Relaxed crystal structures

LaCuO3 (Fd-3m), relaxed in r2SCAN+U:
{"group": "Fd-3m", "origin": 2, "cell": {"a": 10.173}, "sites": [["La", "16d", 0.5, 0.5, 0.5], ["Cu", "16c", 0, 0, 0], ["O", "48f", 0.3364, 0.125, 0.125]]}

Cu2WReO6 (R-3), relaxed in r2SCAN+U:
{"group": "R-3", "cell": {"a": 5.175, "c": 13.812}, "sites": [["Cu", "6c", 0, 0, 0.2481], ["W", "3a", 0, 0, 0], ["Re", "3b", 0, 0, 0.5], ["O", "18f", 0.0047, 0.3938, 0.7482]]}

Cu2OsTaO6 (R-3), relaxed in r2SCAN+U:
{"group": "R-3", "cell": {"a": 5.19, "c": 13.827}, "sites": [["Cu", "6c", 0, 0, 0.252], ["Ta", "3a", 0, 0, 0], ["Os", "3b", 0, 0, 0.5], ["O", "18f", -0.0036, 0.3865, 0.7505]]}

Cu2OsSbO6 (R-3), relaxed in r2SCAN+U:
{"group": "R-3", "cell": {"a": 5.237, "c": 13.548}, "sites": [["Cu", "6c", 0, 0, 0.2524], ["Sb", "3a", 0, 0, 0], ["Os", "3b", 0, 0, 0.5], ["O", "18f", -0.0036, 0.3791, 0.7499]]}

Cu2WTcO6 (R-3), relaxed in r2SCAN+U:
{"group": "R-3", "cell": {"a": 5.175, "c": 13.759}, "sites": [["Cu", "6c", 0, 0, 0.2463], ["W", "3a", 0, 0, 0], ["Tc", "3b", 0, 0, 0.5], ["O", "18f", 0.0072, 0.3925, 0.7483]]}

Cu8Os4Ta3NbO24 (R-3), relaxed in r2SCAN+U:
{"group": "R-3", "cell": {"a": 10.375, "c": 13.837}, "sites": [["Nb", "3a", 0, 0, 0], ["Ta", "9e", 0.5, 0, 0], ["Os", "3b", 0, 0, 0.5], ["Os", "9d", 0.5, 0, 0.5], ["Cu", "6c", 0, 0, 0.2518], ["Cu", "18f", 0.5, 0.0007, 0.2522], ["O", "18f", 0.0017, 0.8068, 0.7505], ["O", "18f", 0.5022, 0.8071, 0.7509], ["O", "18f", 0.002, 0.3071, 0.7502], ["O", "18f", 0.5018, 0.3069, 0.7505]]}

Cu2OsTaO6 (R-3), relaxed in r2SCANh:
{"group": "R-3", "cell": {"a": 5.156, "c": 13.861}, "sites": [["Cu", "6c", 0, 0, 0.2514], ["Ta", "3a", 0, 0, 0], ["Os", "3b", 0, 0, 0.5], ["O", "18f", -0.0035, 0.3833, 0.7504]]}

Cu8W3MoTc4O24 (R-3), relaxed in r2SCAN+U:
{"group": "R-3", "cell": {"a": 10.34, "c": 13.761}, "sites": [["Mo", "3a", 0, 0, 0], ["W", "9e", 0.5, 0, 0], ["Tc", "3b", 0, 0, 0.5], ["Tc", "9d", 0.5, 0, 0.5], ["Cu", "6c", 0, 0, 0.2438], ["Cu", "18f", 0.5001, 0.0018, 0.247], ["O", "18f", 0.9963, 0.8039, 0.7482], ["O", "18f", 0.4971, 0.804, 0.749], ["O", "18f", 0.9966, 0.3044, 0.748], ["O", "18f", 0.4964, 0.3042, 0.7483]]}

Cu4OsNb3O12 (R-3), relaxed in r2SCAN+U:
{"group": "R-3", "cell": {"a": 10.4, "c": 27.943}, "sites": [["Os", "3a", 0, 0, 0], ["Os", "9d", 0.5, 0, 0.5], ["Nb", "3b", 0, 0, 0.5], ["Nb", "9e", 0.5, 0, 0], ["Nb", "6c", 0, 0, 0.2484], ["Nb", "18f", 0.5002, 0.0031, 0.2496], ["Cu", "6c", 0, 0, 0.1236], ["Cu", "6c", 0, 0, 0.6254], ["Cu", "18f", 0.5008, -0.0001, 0.1242], ["Cu", "18f", 0.4986, 0.0001, 0.6247], ["O", "18f", 0.9976, 0.1923, 0.1259], ["O", "18f", 0.4979, 0.1923, 0.1261], ["O", "18f", 0.9961, 0.6927, 0.1252], ["O", "18f", 0.5014, 0.6937, 0.1251], ["O", "18f", 1.0002, 0.1938, 0.6245], ["O", "18f", 0.5, 0.194, 0.6244], ["O", "18f", 1.0016, 0.6932, 0.6252], ["O", "18f", 0.4961, 0.6923, 0.6252]]}
